Relaxed structures: Pm-3m NiAl(110) on C2/c Cu6Sn5(100)

6 cells of NiAl(110) on 1 of Cu6Sn5(100), with [1-12] along [010]; the film is strained by +3.4% and −0.8% in the plane and −0.8% along its normal. The learned potential PET-MAD placed the film on the substrate, for up to three pairs of terminations. DFT then relaxed up to 6 Å on each side of the interface, with the rest of the substrate held and the rest of the film rigid, and the same atoms of each slab alone.

The interface (36 Al, 36 Cu, 36 Ni and 30 Sn atoms), relaxed in r2SCAN+rVV10:
138
Lattice="7.2367 0 0 0 9.8239 0 0 0 40.32" pbc="T T F"
Sn 4.704 1.165 6.811
Sn 2.517 6.07 6.815
Cu 3.947 3.731 6.882
Cu 3.28 8.64 6.883
Sn 6.374 4.41 7.525
Sn 0.853 9.327 7.524
Cu 7.101 1.897 7.888
Cu 0.128 6.81 7.886
Sn 2.405 2.675 8.632
Sn 4.831 7.585 8.627
Cu 3.351 0.115 8.959
Cu 3.882 5.029 8.96
Sn 5.718 0.816 9.876
Cu 0.048 3.306 9.923
Sn 1.518 5.736 9.878
Cu 7.185 8.218 9.923
Cu 1.111 0.79 9.972
Cu 6.124 5.702 9.973
Cu 3.395 1.439 11.081
Sn 4.825 3.691 11.086
Cu 3.841 6.352 11.078
Sn 2.413 8.604 11.085
Cu 0.027 4.661 12.024
Cu 7.21 9.573 12.024
Sn 1.123 2.227 12.244
Sn 6.113 7.139 12.244
Sn 4.742 0.231 13.029
Sn 2.495 5.144 13.029
Cu 3.591 2.709 13.248
Cu 3.646 7.621 13.248
Cu 7.058 1.012 14.243
Sn 6.066 3.627 14.174
Cu 0.179 5.924 14.243
Sn 1.171 8.539 14.174
Sn 2.182 1.638 15.341
Cu 4.794 1.638 15.341
Cu 3.618 4.094 15.341
Cu 2.443 6.55 15.341
Sn 5.054 6.55 15.341
Cu 3.618 9.006 15.341
Cu 7.058 2.265 16.44
Cu 0.179 7.176 16.44
Sn 1.171 4.561 16.509
Sn 6.066 9.473 16.509
Cu 3.61 0.597 17.392
Cu 3.623 5.507 17.378
Sn 4.77 3.114 17.578
Sn 2.472 8.014 17.597
Sn 1.128 1.03 18.414
Sn 6.109 5.954 18.466
Cu 7.093 3.473 18.751
Cu 0.123 8.366 18.779
Sn 2.243 4.474 19.419
Sn 4.956 9.339 19.434
Cu 3.484 1.973 19.471
Cu 3.771 6.789 19.476
Cu 0.981 2.321 20.728
Sn 1.505 7.127 20.913
Cu 6.206 7.343 20.914
Sn 5.677 2.193 21.004
Sn 2.638 0.437 21.349
Cu 0.06 4.596 21.279
Cu 7.203 9.654 21.253
Sn 4.656 5.279 21.44
Cu 3.013 3.284 21.599
Cu 3.971 8.071 21.55
Al 5.918 8.624 23.34
Ni 1.222 2.898 23.425
Ni 6.111 6.153 23.401
Ni 1.113 7.798 23.449
Ni 6.031 1.257 23.486
Al 6.079 3.697 23.516
Al 1.252 5.317 23.458
Al 1.076 0.429 23.567
Al 3.651 2.046 23.593
Al 3.548 6.945 23.623
Ni 3.527 9.417 23.609
Ni 3.61 4.515 23.664
Al 7.205 6.97 25.448
Al 4.808 0.441 25.488
Ni 2.378 1.192 25.501
Al 7.231 2.068 25.471
Ni 4.842 2.917 25.511
Al 2.375 3.647 25.513
Ni 0.015 4.527 25.497
Al 4.861 5.37 25.502
Ni 2.386 6.088 25.53
Ni 4.811 7.84 25.49
Al 2.336 8.569 25.507
Ni 7.147 9.402 25.469
Al 1.161 0.399 27.49
Ni 6.004 1.256 27.483
Al 3.596 2.053 27.496
Ni 1.183 2.847 27.506
Al 6.025 3.703 27.502
Ni 3.615 4.506 27.504
Al 1.187 5.317 27.512
Ni 6.019 6.161 27.5
Al 3.602 6.969 27.495
Ni 1.181 7.758 27.49
Al 6.006 8.61 27.503
Ni 3.582 9.425 27.505
Al 4.799 0.421 29.502
Ni 2.385 1.241 29.511
Al 7.211 2.059 29.502
Ni 4.797 2.878 29.511
Al 2.387 3.696 29.502
Ni 7.209 4.516 29.511
Al 4.799 5.333 29.502
Ni 2.385 6.153 29.511
Al 7.211 6.971 29.502
Ni 4.797 7.79 29.511
Al 2.387 8.608 29.502
Ni 7.209 9.428 29.511
Al 1.179 0.42 31.512
Ni 6.006 1.239 31.463
Al 3.592 2.058 31.512
Ni 1.181 2.876 31.463
Al 6.004 3.695 31.512
Ni 3.594 4.514 31.463
Al 1.179 5.332 31.512
Ni 6.006 6.151 31.463
Al 3.592 6.97 31.512
Ni 1.181 7.788 31.463
Al 6.004 8.607 31.512
Ni 3.594 9.426 31.463
Ni 2.388 1.239 33.411
Ni 4.801 2.877 33.411
Ni 7.213 4.514 33.411
Ni 2.388 6.151 33.411
Ni 4.801 7.788 33.411
Ni 7.213 9.426 33.411
Al 4.8 0.421 33.545
Al 7.212 2.059 33.545
Al 2.388 3.696 33.545
Al 4.8 5.333 33.545
Al 7.212 6.971 33.545
Al 2.388 8.608 33.545

The strained slab of Pm-3m NiAl(110) alone (36 Al and 36 Ni atoms), relaxed in r2SCAN+rVV10:
72
Lattice="7.2367 0 0 0 9.8239 0 0 0 24" pbc="T T F"
Al 1.183 0.413 6.928
Al 3.596 2.05 6.928
Al 6.008 3.687 6.928
Al 1.183 5.325 6.928
Al 3.595 6.962 6.928
Al 6.008 8.599 6.928
Ni 6.007 1.231 7.092
Ni 1.183 2.869 7.092
Ni 3.596 4.506 7.092
Ni 6.008 6.143 7.092
Ni 1.183 7.781 7.092
Ni 3.596 9.418 7.092
Al 4.801 0.413 8.98
Ni 2.389 1.232 9.014
Al 7.213 2.05 8.98
Ni 4.801 2.869 9.014
Al 2.389 3.688 8.98
Ni 7.214 4.506 9.014
Al 4.801 5.325 8.98
Ni 2.389 6.144 9.013
Al 7.213 6.962 8.98
Ni 4.801 7.781 9.014
Al 2.389 8.6 8.98
Ni 7.214 9.418 9.014
Al 1.183 0.413 10.995
Ni 6.007 1.231 10.98
Al 3.595 2.05 10.995
Ni 1.183 2.869 10.98
Al 6.007 3.687 10.995
Ni 3.595 4.506 10.981
Al 1.183 5.325 10.995
Ni 6.008 6.144 10.98
Al 3.595 6.962 10.995
Ni 1.181 7.781 10.98
Al 6.007 8.599 10.995
Ni 3.595 9.418 10.981
Al 4.801 0.413 12.994
Ni 2.387 1.232 13.003
Al 7.213 2.05 12.994
Ni 4.799 2.869 13.003
Al 2.389 3.687 12.994
Ni 7.212 4.507 13.003
Al 4.801 5.325 12.994
Ni 2.387 6.144 13.003
Al 7.213 6.962 12.994
Ni 4.799 7.781 13.003
Al 2.389 8.599 12.994
Ni 7.212 9.419 13.003
Al 1.182 0.412 15.004
Ni 6.008 1.23 14.954
Al 3.594 2.049 15.004
Ni 1.184 2.868 14.954
Al 6.006 3.686 15.004
Ni 3.596 4.505 14.954
Al 1.182 5.324 15.004
Ni 6.008 6.142 14.954
Al 3.594 6.961 15.004
Ni 1.184 7.78 14.954
Al 6.006 8.598 15.004
Ni 3.596 9.417 14.954
Ni 2.39 1.23 16.903
Ni 4.803 2.868 16.903
Ni 7.215 4.505 16.903
Ni 2.39 6.142 16.903
Ni 4.803 7.78 16.903
Ni 7.215 9.417 16.903
Al 4.802 0.413 17.037
Al 7.214 2.05 17.037
Al 2.39 3.687 17.037
Al 4.802 5.324 17.037
Al 7.214 6.962 17.037
Al 2.39 8.599 17.037

The interface (36 Al, 36 Cu, 36 Ni and 30 Sn atoms), relaxed in r2SCAN+rVV10:
138
Lattice="7.2367 0 0 0 9.8239 0 0 0 40.32" pbc="T T F"
Sn 6.291 4.274 6.657
Sn 0.934 9.192 6.653
Cu 0.19 1.898 6.963
Cu 7.044 6.812 6.959
Sn 2.65 2.724 7.612
Sn 4.585 7.64 7.612
Cu 3.293 0.071 7.897
Cu 3.943 4.985 7.895
Sn 5.764 0.724 8.668
Sn 1.47 5.638 8.662
Cu 1.169 0.83 9.027
Cu 0.103 3.275 8.994
Cu 6.066 5.744 9.025
Cu 7.133 8.185 8.995
Cu 3.475 1.439 10.007
Cu 3.76 6.348 10.007
Sn 4.862 3.676 10.07
Sn 2.376 8.586 10.069
Cu 0.068 4.696 11.027
Cu 7.169 9.605 11.029
Sn 1.151 2.243 11.243
Sn 6.087 7.153 11.244
Sn 4.742 0.231 12.006
Sn 2.495 5.144 12.006
Cu 3.591 2.709 12.225
Cu 3.646 7.621 12.225
Cu 7.058 1.012 13.22
Sn 6.066 3.627 13.152
Cu 0.179 5.924 13.22
Sn 1.171 8.539 13.152
Sn 2.182 1.638 14.319
Cu 4.794 1.638 14.319
Cu 3.618 4.094 14.319
Cu 2.443 6.55 14.319
Sn 5.054 6.55 14.319
Cu 3.618 9.006 14.319
Cu 7.058 2.265 15.417
Cu 0.179 7.176 15.417
Sn 1.171 4.561 15.486
Sn 6.066 9.473 15.486
Cu 3.591 0.567 16.412
Cu 3.646 5.479 16.412
Sn 4.742 3.045 16.631
Sn 2.495 7.957 16.631
Sn 6.065 5.976 17.313
Sn 1.175 1.106 17.356
Cu 7.201 3.533 17.615
Cu 0.07 8.469 17.586
Sn 4.83 9.321 18.423
Sn 2.436 4.425 18.555
Cu 3.509 1.782 18.694
Cu 3.766 6.727 18.703
Cu 7.15 5.088 19.547
Cu 0.046 0.148 19.558
Cu 6.025 7.314 19.552
Cu 1.302 2.352 19.675
Sn 5.813 2.538 19.72
Sn 1.455 7.496 19.677
Cu 3.51 2.975 21.069
Sn 4.66 5.406 21.082
Sn 2.656 0.478 21.307
Cu 3.408 7.742 21.399
Sn 5.926 8.933 21.541
Cu 0.113 1.392 21.73
Sn 0.813 3.978 21.656
Cu 7.207 6.51 21.656
Al 4.023 3.832 23.547
Al 1.673 7.14 23.52
Ni 4.003 1.414 23.618
Ni 4.053 6.317 23.58
Al 1.655 2.215 23.709
Ni 6.51 2.994 23.705
Al 6.431 5.455 23.718
Al 4.015 8.757 23.658
Ni 1.622 9.638 23.698
Al 6.431 0.581 23.814
Ni 6.543 7.883 23.754
Ni 1.622 4.705 23.852
Al 5.227 2.202 25.645
Ni 5.213 4.63 25.608
Al 5.242 7.101 25.65
Ni 2.828 7.963 25.628
Al 2.849 0.596 25.653
Ni 0.454 1.4 25.718
Ni 2.844 3.067 25.66
Al 0.397 3.845 25.704
Al 2.889 5.529 25.652
Ni 0.472 6.323 25.661
Al 0.44 8.768 25.674
Ni 5.2 9.547 25.66
Al 6.453 5.476 27.648
Al 6.441 0.56 27.664
Ni 4.04 1.399 27.665
Al 1.646 2.231 27.678
Ni 6.459 3.01 27.673
Al 4.056 3.855 27.661
Ni 1.643 4.688 27.653
Ni 4.057 6.308 27.676
Al 1.643 7.139 27.665
Ni 6.458 7.917 27.66
Al 4.035 8.759 27.663
Ni 1.627 9.601 27.663
Al 2.839 0.581 29.668
Ni 0.425 1.401 29.678
Al 5.251 2.218 29.668
Ni 2.837 3.038 29.678
Al 0.426 3.856 29.668
Ni 5.249 4.675 29.678
Al 2.839 5.493 29.668
Ni 0.425 6.312 29.678
Al 5.251 7.13 29.668
Ni 2.837 7.95 29.678
Al 0.426 8.768 29.668
Ni 5.249 9.587 29.678
Ni 4.046 1.399 31.629
Ni 6.458 3.036 31.629
Ni 1.633 4.673 31.629
Ni 4.046 6.311 31.629
Ni 6.458 7.948 31.629
Ni 1.633 9.585 31.629
Al 6.456 0.58 31.679
Al 1.632 2.217 31.679
Al 4.044 3.855 31.679
Al 6.456 5.492 31.679
Al 1.632 7.129 31.679
Al 4.044 8.767 31.679
Ni 0.428 1.399 33.578
Ni 2.84 3.036 33.578
Ni 5.253 4.673 33.578
Ni 0.428 6.311 33.578
Ni 2.84 7.948 33.578
Ni 5.253 9.585 33.578
Al 2.84 0.581 33.712
Al 5.252 2.218 33.712
Al 0.427 3.856 33.712
Al 2.84 5.493 33.712
Al 5.252 7.13 33.712
Al 0.427 8.768 33.712
